Relaxed structures from a DFT study of interstitial H in amorphous InGaZnO4

They can include metastable forms and reference structures, such as a clean host or a free molecule. Learned potentials proposed many of the starting structures, and made any amorphous part.

A periodic cell (Ga24HIn24O96Zn24, charge +1), relaxed in r2SCAN:
169
Lattice="12.9591 0 0 0 12.9591 0 0 0 12.9591" pbc="T T T"
O 7.554 0.444 0.143
O 10.409 0.625 0.229
O 3.341 5.806 0.192
Zn 1.15 10.159 0.152
In 5.386 6.212 0.358
Zn 11.236 9.775 0.532
In 10.214 2.651 0.594
Zn 8.734 8.264 0.799
In 12.012 6.924 0.961
Zn 11.847 12.662 0.991
O 0.459 0.867 1.079
O 2.768 9.74 1.103
O 7.616 6.76 1.199
O 9.64 4.531 1.262
O 12.612 10.93 1.301
O 6.611 2.568 1.504
H 12.925 3.964 1.513
In 2.633 4.342 1.49
In 4.38 11.04 1.548
O 10.448 8.309 1.564
O 3.495 12.911 1.622
O 6.091 9.576 1.652
O 8.952 11.402 1.686
Ga 7.078 0.841 1.891
Zn 1.662 12.567 2.029
O 3.938 2.891 2.067
O 5.379 5.326 2.211
O 0.808 7.122 2.216
O 0.591 3.969 2.261
Ga 7.35 10.796 2.321
O 6.182 12.269 2.443
O 10.995 2.564 2.59
In 2.252 8.495 2.634
Ga 5.576 3.544 2.667
Ga 3.61 1.305 2.871
O 11.565 5.973 2.936
Ga 7.683 6.312 3.002
O 8.49 0.983 3.077
In 12.76 1.722 3.132
O 4.081 7.7 3.05
O 11.728 12.621 3.119
Ga 12.556 10.925 3.235
Zn 9.824 12.481 3.18
In 10.184 4.359 3.322
Ga 0.533 5.66 3.284
O 1.417 11.156 3.309
O 1.854 1.22 3.501
O 2.633 5.233 3.478
O 8.107 4.612 3.626
Zn 10.636 7.852 3.629
Ga 4.501 6.017 3.804
O 4.202 10.695 3.776
In 5.492 8.998 3.875
O 7.386 9.974 3.933
O 11.834 9.433 3.971
O 5.026 1.301 4.077
O 6.305 6.943 4.087
O 8.818 7.319 4.138
O 5.3 4.121 4.447
Zn 5.136 12.318 4.416
O 1.906 8.875 4.669
Ga 2.435 10.803 4.91
In 8.041 1.042 5.044
O 0.485 5.381 5.086
O 9.433 12.072 5.126
O 12.884 1.678 5.208
Zn 7.131 4.477 5.269
O 10.794 4.064 5.387
O 3.038 12.596 5.375
Ga 1.729 1.132 5.462
Ga 7.461 7.651 5.543
Zn 8.124 10.669 5.514
In 2.389 4.723 5.639
O 11.293 7.235 5.593
O 3.955 6.241 5.665
O 6.73 12.421 5.692
In 12.869 8.949 5.773
In 4.852 2.525 5.904
O 2.738 2.684 5.856
Ga 11.806 5.481 5.938
O 0.629 10.953 5.909
O 7.047 2.625 6
O 5.948 8.745 6.004
Zn 11.415 2.343 6.243
In 3.02 8.063 6.332
O 9.553 1.466 6.546
O 7.098 6.007 6.536
O 8.639 8.934 6.458
O 3.387 10.142 6.572
Ga 9.924 12.571 6.842
Ga 10.225 8.019 6.9
O 1.128 7.909 7.139
O 1.384 0.371 7.275
O 11.368 9.407 7.265
O 4.749 0.992 7.416
Ga 5.36 5.994 7.364
Ga 0.137 11.902 7.35
In 3.372 12.142 7.434
O 4.804 4.189 7.471
Ga 6.323 12.781 7.465
O 11.521 12.782 7.635
Zn 8.088 2.411 7.674
O 2.053 5.074 7.722
O 12.145 5.463 7.736
O 8.698 11.706 7.936
O 4.297 7.439 7.979
In 5.322 9.423 7.96
O 12.432 2.463 8.136
O 5.308 11.466 8.138
O 9.631 6.864 8.18
Zn 8.561 9.782 8.346
Zn 8.117 5.689 8.403
O 7.132 0.969 8.632
Zn 1.376 1.749 8.643
In 0.801 6.559 8.633
Ga 3.359 4.216 8.658
O 8.416 3.833 8.833
Ga 12.167 4.077 8.901
O 6.282 6.06 9.116
Zn 11.866 9.559 9.125
O 0.095 11.084 9.066
Zn 11.606 0.996 9.247
O 7.014 9.078 9.167
O 2.977 2.541 9.281
O 2.705 12.326 9.38
In 4.897 1.556 9.52
Zn 8.523 12.941 9.575
O 9.856 1.386 9.835
O 12.282 7.718 9.804
O 9.925 9.314 9.824
O 4.09 9.461 9.774
In 4.005 7.435 10.129
Ga 9.365 3.13 10.229
O 10.825 4.326 10.161
O 0.435 4.664 10.183
O 3.884 5.197 10.176
In 10.31 7.081 10.169
Ga 1.101 12.059 10.246
O 0.34 0.844 10.424
Zn 5.924 4.663 10.402
O 1.968 7.07 10.396
Zn 7.029 7.598 10.362
O 5.962 2.797 10.719
O 8.47 6.421 10.797
In 3.85 11.216 10.809
O 4.994 12.956 10.784
O 8.19 11.82 11.13
Ga 9.052 10.152 11.196
Zn 0.477 7.67 11.427
In 2.184 5.122 11.503
Ga 12.029 4.827 11.65
O 5.46 7.621 11.733
O 1.826 11.291 11.718
Zn 6.375 12.452 11.907
O 8.789 3.215 11.975
O 10.776 6.213 12.184
O 7.983 9.068 12.22
In 0.677 1.938 12.256
O 6.564 4.857 12.306
O 10.313 10.926 12.304
Zn 6.779 2.837 12.47
O 5.152 10.959 12.492
O 12.002 3.205 12.55
O 2.107 3.331 12.591
In 8.633 5.379 12.627
O 0.376 5.869 12.55
Zn 6.057 9.273 12.614
O 12.78 8.708 12.815
Ga 9.115 12.315 12.91

A periodic cell (Ga24HIn24O96Zn24, charge +1), relaxed in HSE06:
169
Lattice="12.9591 0 0 0 12.9591 0 0 0 12.9591" pbc="T T T"
O 7.529 0.445 0.149
Zn 1.159 10.145 0.149
O 3.35 5.784 0.172
O 10.389 0.628 0.253
In 5.386 6.185 0.336
Zn 11.258 9.77 0.521
In 10.238 2.653 0.581
Zn 8.742 8.251 0.795
In 12.03 6.925 0.953
Zn 11.842 12.657 0.985
O 0.452 0.862 1.072
O 2.751 9.749 1.147
O 7.634 6.745 1.201
O 9.64 4.508 1.252
O 12.621 10.927 1.304
O 6.595 2.572 1.512
H 12.937 3.965 1.512
In 2.633 4.345 1.477
O 10.466 8.299 1.545
In 4.365 11.038 1.559
O 3.489 12.906 1.636
O 6.068 9.598 1.665
O 8.919 11.419 1.696
Ga 7.076 0.852 1.898
Zn 1.657 12.57 2.039
O 3.919 2.89 2.055
O 0.611 3.988 2.245
O 5.359 5.333 2.196
O 0.809 7.13 2.22
Ga 7.321 10.815 2.33
O 6.17 12.291 2.449
O 11.03 2.579 2.57
Ga 5.547 3.552 2.651
In 2.255 8.482 2.654
Ga 3.595 1.311 2.87
O 11.573 5.969 2.917
Ga 7.7 6.333 3.007
O 8.474 0.993 3.099
In 12.746 1.687 3.146
O 4.08 7.716 3.08
O 11.712 12.613 3.108
Ga 12.551 10.923 3.232
Zn 9.805 12.483 3.188
In 10.208 4.356 3.305
Ga 0.543 5.659 3.271
O 1.396 11.185 3.341
O 1.844 1.229 3.502
O 2.642 5.237 3.464
O 8.155 4.652 3.641
Zn 10.646 7.855 3.623
Ga 4.502 6.026 3.799
O 4.2 10.702 3.784
In 5.484 9.009 3.893
O 7.356 10.001 3.941
O 11.838 9.441 3.988
O 4.991 1.309 4.087
O 6.308 6.946 4.078
O 8.809 7.37 4.128
O 5.304 4.121 4.431
Zn 5.145 12.326 4.41
O 1.9 8.882 4.672
Ga 2.428 10.804 4.919
In 8.037 1.045 5.057
O 0.5 5.383 5.07
O 9.435 12.066 5.135
O 12.884 1.653 5.208
Zn 7.13 4.475 5.247
O 10.826 4.06 5.366
O 3.022 12.595 5.393
Ga 1.734 1.138 5.465
Ga 7.457 7.655 5.538
Zn 8.159 10.645 5.508
In 2.395 4.735 5.63
O 11.29 7.222 5.591
O 3.941 6.252 5.658
O 6.73 12.453 5.696
O 2.741 2.7 5.84
In 12.869 8.958 5.784
In 4.848 2.53 5.9
Ga 11.826 5.477 5.925
O 0.638 10.94 5.947
O 7.039 2.627 5.997
O 5.953 8.743 6.005
Zn 11.422 2.34 6.244
In 3.016 8.064 6.332
O 9.546 1.46 6.538
O 7.097 6.01 6.526
O 8.648 8.918 6.469
O 3.381 10.13 6.571
Ga 9.924 12.573 6.846
Ga 10.23 7.996 6.902
O 1.129 7.897 7.127
O 1.388 0.379 7.284
O 11.372 9.377 7.271
O 4.738 1.008 7.429
Ga 5.371 5.998 7.37
Ga 0.14 11.917 7.361
In 3.367 12.13 7.431
O 4.798 4.204 7.458
Ga 6.296 12.801 7.457
O 11.526 12.799 7.619
Zn 8.075 2.402 7.677
O 2.053 5.077 7.712
O 12.157 5.457 7.724
O 4.309 7.44 7.979
In 5.328 9.42 7.959
O 8.737 11.69 7.951
O 12.435 2.471 8.15
O 5.299 11.458 8.09
O 9.634 6.865 8.201
Zn 8.13 5.67 8.372
Zn 8.57 9.769 8.358
O 7.137 0.952 8.623
Ga 3.358 4.224 8.644
In 0.801 6.559 8.621
Zn 1.375 1.752 8.653
O 8.437 3.822 8.829
Ga 12.172 4.087 8.9
O 6.306 6.042 9.11
Zn 11.858 9.559 9.127
O 0.068 11.106 9.079
Zn 11.613 0.995 9.248
O 7.01 9.069 9.159
O 2.982 2.552 9.274
O 2.7 12.295 9.37
In 4.873 1.548 9.533
Zn 8.529 12.93 9.57
O 9.863 1.379 9.84
O 12.274 7.709 9.796
O 4.107 9.457 9.775
O 9.921 9.315 9.856
In 3.993 7.442 10.123
Ga 9.382 3.123 10.226
O 10.837 4.314 10.161
O 0.438 4.678 10.178
O 3.88 5.206 10.162
In 10.305 7.093 10.184
Ga 1.103 12.055 10.248
O 0.357 0.841 10.445
Zn 5.912 4.652 10.4
O 1.969 7.066 10.378
Zn 7.02 7.582 10.352
O 5.937 2.785 10.719
In 3.842 11.203 10.806
O 4.995 12.928 10.756
O 8.484 6.461 10.853
O 8.192 11.826 11.145
Ga 9.05 10.161 11.223
Zn 0.463 7.643 11.412
In 2.187 5.12 11.491
Ga 12.039 4.825 11.644
O 5.446 7.612 11.734
O 1.832 11.267 11.703
Zn 6.36 12.433 11.91
O 8.8 3.214 11.967
O 10.799 6.206 12.18
In 0.684 1.939 12.267
O 6.575 4.85 12.299
O 7.975 9.103 12.254
O 10.304 10.935 12.33
Zn 6.79 2.828 12.462
O 12.01 3.198 12.531
O 0.386 5.865 12.546
O 5.123 10.953 12.498
O 2.101 3.334 12.577
In 8.638 5.365 12.633
Zn 6.045 9.27 12.626
O 12.792 8.7 12.803
Ga 9.097 12.324 12.924

A periodic cell (Ga24HIn24O96Zn24, charge -1), relaxed in r2SCAN:
169
Lattice="12.9591 0 0 0 12.9591 0 0 0 12.9591" pbc="T T T"
Ga 9.165 12.314 0.023
O 7.566 0.41 0.17
Zn 1.089 10.311 0.2
O 0.872 12.909 0.247
O 3.321 5.712 0.295
O 10.445 0.604 0.401
In 5.351 6.138 0.38
Zn 11.209 9.773 0.564
In 10.304 2.658 0.701
Zn 8.72 8.269 0.793
In 12.005 6.92 0.971
O 2.723 9.784 1.143
Zn 12.049 12.753 1.079
O 7.624 6.763 1.191
O 9.694 4.563 1.276
H 12.769 1.658 1.392
O 12.53 10.853 1.406
O 6.572 2.554 1.518
In 2.428 4.305 1.606
O 10.417 8.299 1.573
In 4.376 11.032 1.581
O 6.111 9.574 1.691
O 8.969 11.385 1.731
O 3.573 12.93 1.678
Ga 7.048 0.831 1.903
Zn 1.694 12.58 1.993
O 3.911 2.95 2.095
O 5.557 5.368 2.276
O 0.79 7.087 2.254
Ga 7.37 10.797 2.363
O 0.556 4.024 2.518
O 6.182 12.25 2.471
In 2.225 8.478 2.638
Ga 5.558 3.559 2.693
O 10.761 2.554 2.808
Ga 3.613 1.346 2.89
O 11.467 6.067 3.006
Ga 7.592 6.304 2.994
O 4.087 7.729 3.043
O 8.438 0.953 3.099
In 12.76 2.085 3.173
Zn 9.888 12.588 3.154
O 11.773 12.655 3.163
Ga 0.371 5.66 3.333
Ga 12.544 10.949 3.301
O 1.419 11.184 3.326
O 1.833 1.21 3.438
In 10.13 4.432 3.379
O 2.787 5.258 3.553
Zn 10.592 7.893 3.649
O 8.069 4.63 3.658
Ga 4.517 6.045 3.827
O 4.207 10.709 3.81
In 5.481 9.019 3.915
O 11.811 9.443 4.033
O 7.381 9.983 3.98
O 5.042 1.331 4.092
O 6.283 6.983 4.138
O 8.779 7.312 4.141
Zn 5.14 12.345 4.418
O 5.325 4.125 4.485
O 1.899 8.87 4.685
Ga 2.423 10.821 4.907
In 8.057 1.072 5.066
O 9.446 12.118 5.143
O 12.917 1.8 5.222
O 0.517 5.549 5.156
Zn 7.129 4.492 5.317
Ga 1.725 1.149 5.425
O 10.82 4.118 5.446
O 3.039 12.623 5.369
Zn 8.162 10.702 5.526
In 2.402 4.752 5.617
O 11.27 7.259 5.638
Ga 7.469 7.666 5.562
O 4.003 6.279 5.724
O 6.736 12.449 5.707
O 2.748 2.699 5.819
In 12.863 8.945 5.806
In 4.855 2.539 5.926
O 0.605 10.962 5.901
O 7.057 2.638 6.048
Ga 11.827 5.528 5.998
O 5.953 8.76 6.045
Zn 11.426 2.38 6.282
In 3.011 8.087 6.363
O 8.645 8.955 6.477
O 9.554 1.505 6.581
O 7.097 6.027 6.578
O 3.354 10.171 6.573
Ga 10.216 8.032 6.945
Ga 9.931 12.607 6.858
O 1.132 7.956 7.21
O 1.385 0.379 7.257
O 11.36 9.418 7.305
Ga 0.132 11.915 7.347
O 4.745 0.998 7.436
Ga 5.33 6.012 7.355
In 3.36 12.155 7.436
O 4.815 4.191 7.505
Ga 6.316 12.794 7.475
O 11.533 12.827 7.626
Zn 8.093 2.429 7.729
O 2.079 5.091 7.722
O 12.168 5.504 7.789
O 4.285 7.454 8.009
In 5.371 9.412 7.997
O 8.724 11.722 7.957
O 5.307 11.461 8.124
O 12.42 2.484 8.155
O 9.62 6.863 8.21
Zn 8.61 9.802 8.373
Zn 8.09 5.71 8.47
O 7.128 0.967 8.653
Zn 1.371 1.681 8.707
Ga 3.354 4.207 8.675
In 0.84 6.564 8.685
O 8.368 3.844 8.918
Ga 12.179 4.092 8.925
O 0.089 11.087 9.038
O 6.241 6.085 9.159
O 7.07 9.073 9.191
Zn 11.897 9.546 9.158
Zn 11.623 0.998 9.28
O 2.979 2.527 9.284
O 2.72 12.353 9.401
In 4.873 1.524 9.558
Zn 8.528 12.957 9.599
O 9.86 1.413 9.829
O 12.31 7.721 9.846
O 4.201 9.419 9.804
O 9.946 9.305 9.855
O 10.806 4.412 10.138
O 0.455 4.677 10.192
O 3.87 5.155 10.222
In 10.346 7.037 10.19
In 4.037 7.393 10.151
Ga 9.398 3.154 10.282
Ga 1.108 12.005 10.268
O 0.359 0.798 10.357
Zn 5.934 4.635 10.405
Zn 7.05 7.624 10.434
O 2.001 7.058 10.455
O 5.938 2.772 10.754
O 8.479 6.413 10.815
In 3.855 11.163 10.808
O 5.014 12.905 10.796
O 8.193 11.824 11.131
Ga 9.043 10.155 11.205
Zn 0.533 7.719 11.474
O 1.825 10.85 11.468
In 2.182 5.073 11.575
Ga 12.051 4.793 11.677
O 5.451 7.586 11.79
Zn 6.394 12.404 11.93
O 8.815 3.198 12.029
O 10.787 6.189 12.202
O 7.956 9.056 12.203
O 11.907 3.07 12.325
O 6.576 4.837 12.313
O 10.294 10.919 12.319
In 0.643 1.814 12.354
Zn 6.81 2.822 12.486
O 5.144 10.934 12.52
O 0.376 5.852 12.57
O 2.011 3.29 12.665
In 8.648 5.368 12.652
Zn 6.034 9.241 12.671
O 12.77 8.699 12.86

A periodic cell (Ga24HIn24O96Zn24, charge -1), relaxed in HSE06:
169
Lattice="12.9591 0 0 0 12.9591 0 0 0 12.9591" pbc="T T T"
Ga 9.147 12.323 0.032
O 7.545 0.414 0.174
Zn 1.104 10.28 0.198
O 3.327 5.696 0.28
O 0.853 12.942 0.264
O 10.429 0.61 0.405
In 5.349 6.117 0.362
Zn 11.23 9.772 0.551
In 10.326 2.657 0.697
Zn 8.728 8.256 0.785
In 12.021 6.926 0.96
Zn 12.032 12.745 1.087
O 7.64 6.751 1.195
O 2.716 9.772 1.178
O 9.688 4.542 1.264
H 12.783 1.664 1.415
O 12.551 10.843 1.4
O 6.565 2.558 1.525
In 2.443 4.307 1.598
O 10.434 8.292 1.551
In 4.356 11.03 1.589
O 6.08 9.595 1.699
O 8.929 11.399 1.735
O 3.564 12.921 1.691
Ga 7.053 0.841 1.91
Zn 1.68 12.603 2.01
O 3.908 2.946 2.082
O 5.538 5.378 2.262
O 0.793 7.09 2.255
Ga 7.334 10.813 2.368
O 0.582 4.034 2.504
O 6.17 12.274 2.477
Ga 5.543 3.572 2.678
In 2.229 8.463 2.66
O 10.787 2.573 2.793
Ga 3.615 1.347 2.888
O 11.472 6.059 2.984
Ga 7.61 6.331 2.999
O 8.427 0.963 3.121
O 4.083 7.742 3.083
In 12.78 2.114 3.171
Zn 9.863 12.572 3.165
O 11.745 12.62 3.152
Ga 0.371 5.659 3.32
Ga 12.542 10.939 3.29
O 1.404 11.21 3.349
O 1.846 1.228 3.447
In 10.14 4.429 3.362
O 2.805 5.253 3.55
Zn 10.604 7.891 3.641
O 8.101 4.671 3.666
Ga 4.523 6.052 3.828
O 4.204 10.713 3.814
In 5.471 9.03 3.935
O 11.824 9.438 4.043
O 7.352 10.003 3.983
O 5.018 1.335 4.106
O 6.286 6.99 4.131
O 8.773 7.359 4.134
Zn 5.143 12.35 4.416
O 5.332 4.123 4.471
O 1.894 8.875 4.689
Ga 2.414 10.822 4.913
In 8.049 1.063 5.08
O 0.524 5.533 5.137
O 12.925 1.796 5.206
O 9.436 12.105 5.154
Zn 7.129 4.486 5.3
Ga 1.734 1.159 5.426
O 10.838 4.118 5.428
O 3.028 12.621 5.386
Zn 8.178 10.676 5.524
In 2.411 4.763 5.61
O 11.272 7.244 5.639
Ga 7.465 7.67 5.56
O 3.998 6.292 5.727
O 6.731 12.469 5.716
O 2.755 2.716 5.819
In 12.864 8.952 5.816
In 4.854 2.544 5.923
O 0.616 10.947 5.939
O 7.051 2.635 6.043
Ga 11.843 5.52 5.988
O 5.961 8.762 6.051
Zn 11.434 2.378 6.271
In 3.011 8.092 6.366
O 8.653 8.937 6.487
O 9.549 1.492 6.569
O 7.096 6.029 6.566
O 3.349 10.162 6.569
Ga 10.223 8.008 6.947
Ga 9.931 12.602 6.859
O 1.135 7.94 7.196
O 1.386 0.387 7.259
O 11.364 9.388 7.311
Ga 5.336 6.018 7.355
Ga 0.138 11.927 7.358
In 3.356 12.145 7.432
O 4.737 1.011 7.45
O 4.811 4.205 7.496
Ga 6.291 12.808 7.473
O 11.538 12.835 7.607
Zn 8.087 2.414 7.727
O 2.082 5.096 7.713
O 12.18 5.495 7.779
O 4.298 7.459 8.013
In 5.379 9.411 8.004
O 8.763 11.703 7.973
O 5.296 11.453 8.087
O 12.419 2.493 8.158
O 9.624 6.863 8.231
Zn 8.101 5.689 8.44
Zn 8.618 9.785 8.384
O 7.137 0.948 8.644
Zn 1.371 1.687 8.71
Ga 3.355 4.215 8.664
In 0.838 6.561 8.671
O 8.395 3.832 8.905
Ga 12.183 4.097 8.926
O 0.067 11.105 9.053
O 6.266 6.07 9.151
O 7.065 9.068 9.191
Zn 11.886 9.548 9.161
Zn 11.629 0.999 9.27
O 2.983 2.539 9.279
O 2.714 12.325 9.386
In 4.851 1.522 9.569
Zn 8.537 12.943 9.594
O 9.868 1.404 9.834
O 12.3 7.71 9.834
O 4.208 9.421 9.809
O 9.94 9.304 9.885
O 10.819 4.39 10.144
In 4.021 7.405 10.148
O 0.458 4.68 10.191
O 3.866 5.167 10.21
In 10.34 7.048 10.206
Ga 9.409 3.143 10.277
Ga 1.107 12.011 10.268
O 0.371 0.804 10.361
Zn 5.921 4.63 10.405
O 1.999 7.052 10.432
Zn 7.04 7.605 10.424
O 5.921 2.764 10.749
In 3.846 11.16 10.805
O 5.008 12.889 10.773
O 8.494 6.443 10.865
O 8.189 11.828 11.144
Ga 9.031 10.161 11.226
Zn 0.512 7.683 11.456
O 1.833 10.881 11.481
In 2.185 5.071 11.566
Ga 12.059 4.789 11.675
O 5.433 7.577 11.79
Zn 6.378 12.393 11.932
O 8.821 3.198 12.018
O 10.809 6.183 12.198
O 7.942 9.078 12.228
O 11.927 3.072 12.338
O 6.581 4.832 12.308
O 10.275 10.922 12.34
In 0.654 1.822 12.356
Zn 6.82 2.815 12.477
O 5.115 10.932 12.524
O 0.386 5.852 12.562
O 2.011 3.296 12.653
In 8.65 5.351 12.656
Zn 6.019 9.241 12.678
O 12.778 8.69 12.842

A periodic cell (Ga24HIn24O96Zn24, charge +1), relaxed in r2SCAN:
169
Lattice="12.9591 0 0 0 12.9591 0 0 0 12.9591" pbc="T T T"
O 0.292 5.388 -0.001
O 7.562 0.41 0.153
Zn 1.181 10.22 0.242
O 10.406 0.591 0.268
O 3.297 5.748 0.252
In 5.337 6.194 0.366
Zn 11.266 9.79 0.53
In 10.222 2.627 0.581
H 0.332 4.697 0.711
Zn 8.741 8.291 0.776
In 11.996 6.929 0.976
O 0.459 0.931 1.133
O 2.789 9.697 1.13
Zn 11.845 12.725 1.143
O 9.792 4.596 1.163
O 7.654 6.772 1.195
O 12.619 10.944 1.299
O 6.706 2.578 1.506
O 10.456 8.32 1.538
In 2.632 4.268 1.587
In 4.368 11.036 1.57
O 3.493 12.91 1.636
O 6.083 9.573 1.671
O 8.951 11.366 1.701
Ga 7.104 0.827 1.896
O 4.058 2.883 2.023
Zn 1.653 12.66 2.135
O 5.494 5.355 2.225
O 0.81 7.073 2.221
O 0.635 4.007 2.29
Ga 7.343 10.791 2.338
O 6.18 12.27 2.45
O 10.958 2.54 2.591
In 2.263 8.425 2.643
Ga 5.67 3.569 2.662
Ga 3.701 1.315 2.859
In 12.909 2.079 3.048
O 11.526 6.013 2.969
Ga 7.677 6.333 2.997
O 8.497 0.951 3.097
O 4.11 7.681 3.056
Zn 9.836 12.461 3.208
O 11.721 12.574 3.172
In 10.195 4.365 3.283
Ga 0.465 5.603 3.269
Ga 12.564 10.916 3.252
O 1.426 11.171 3.312
O 1.938 1.308 3.486
O 2.779 5.213 3.542
O 8.127 4.618 3.586
Zn 10.637 7.851 3.642
Ga 4.549 6.001 3.831
O 4.208 10.7 3.795
In 5.485 9 3.895
O 11.878 9.387 3.953
O 7.37 9.978 3.957
O 5.081 1.301 4.098
O 6.321 6.954 4.113
O 8.819 7.329 4.148
O 5.37 4.121 4.448
Zn 5.143 12.316 4.438
O 1.931 8.87 4.67
Ga 2.443 10.808 4.903
In 8.046 1.03 5.059
O 12.937 1.789 5.136
O 0.513 5.431 5.09
O 9.423 12.068 5.157
Zn 7.19 4.477 5.267
Ga 1.752 1.173 5.434
O 10.819 4.077 5.367
O 3.043 12.612 5.361
Zn 8.112 10.677 5.534
In 2.409 4.745 5.644
O 11.299 7.237 5.616
Ga 7.46 7.656 5.556
O 4.014 6.249 5.718
O 6.73 12.412 5.721
In 12.886 8.937 5.773
In 4.882 2.543 5.914
O 2.771 2.707 5.887
Ga 11.826 5.487 5.94
O 0.635 10.947 5.895
O 7.077 2.631 6.012
O 5.927 8.731 6.035
Zn 11.433 2.334 6.19
In 3.048 8.075 6.338
O 9.573 1.476 6.55
O 7.116 6.003 6.545
O 8.621 8.935 6.476
O 3.39 10.158 6.578
Ga 10.217 8.031 6.896
Ga 9.933 12.577 6.86
O 1.389 0.393 7.245
O 1.156 7.925 7.153
O 11.342 9.446 7.211
Ga 0.147 11.923 7.318
O 4.753 0.998 7.426
Ga 5.359 6.008 7.359
In 3.373 12.157 7.424
O 4.828 4.193 7.501
Ga 6.321 12.781 7.49
O 11.543 12.819 7.619
Zn 8.109 2.404 7.688
O 2.055 5.08 7.746
O 12.169 5.481 7.744
O 4.287 7.439 8.02
In 5.31 9.424 7.991
O 8.718 11.711 7.964
O 12.465 2.488 8.158
O 9.635 6.87 8.184
O 5.301 11.469 8.166
Zn 8.122 5.686 8.382
Zn 8.532 9.789 8.351
O 7.134 0.971 8.649
Zn 1.388 1.748 8.633
In 0.818 6.577 8.643
Ga 3.372 4.218 8.663
O 8.35 3.835 8.865
Ga 12.173 4.1 8.91
O 0.104 11.092 9.026
O 6.3 6.076 9.131
Zn 11.799 9.642 9.065
O 7.002 9.082 9.203
Zn 11.618 1.02 9.255
O 2.971 2.553 9.301
O 2.71 12.342 9.377
In 4.885 1.548 9.533
Zn 8.527 12.946 9.594
O 12.307 7.817 9.724
O 9.854 1.404 9.809
O 9.913 9.318 9.808
O 4.054 9.453 9.79
O 10.771 4.373 10.098
In 10.344 7.092 10.15
Ga 9.351 3.136 10.231
O 3.865 5.209 10.194
In 3.984 7.431 10.159
Ga 1.102 12.045 10.227
O 0.384 4.758 10.262
O 0.349 0.818 10.415
Zn 5.942 4.657 10.382
Zn 7.038 7.591 10.395
O 1.927 7.056 10.509
O 5.928 2.802 10.734
In 3.849 11.217 10.811
O 4.99 12.957 10.809
O 8.514 6.463 10.873
O 8.184 11.816 11.131
Ga 9.023 10.141 11.183
Zn 0.502 8.032 11.265
In 2.195 5.066 11.539
Ga 11.947 4.746 11.635
O 1.805 11.201 11.671
O 5.433 7.61 11.758
Zn 6.374 12.43 11.923
O 8.768 3.213 11.979
O 10.976 6.3 12.078
O 7.946 9.07 12.209
In 0.664 1.902 12.254
O 11.875 3.02 12.285
O 6.536 4.858 12.308
O 10.297 10.884 12.293
Zn 6.763 2.827 12.469
O 5.131 10.952 12.506
O 2.114 3.272 12.602
In 8.584 5.371 12.648
Zn 6.03 9.264 12.642
O 12.845 8.665 12.854
Ga 9.127 12.279 12.931
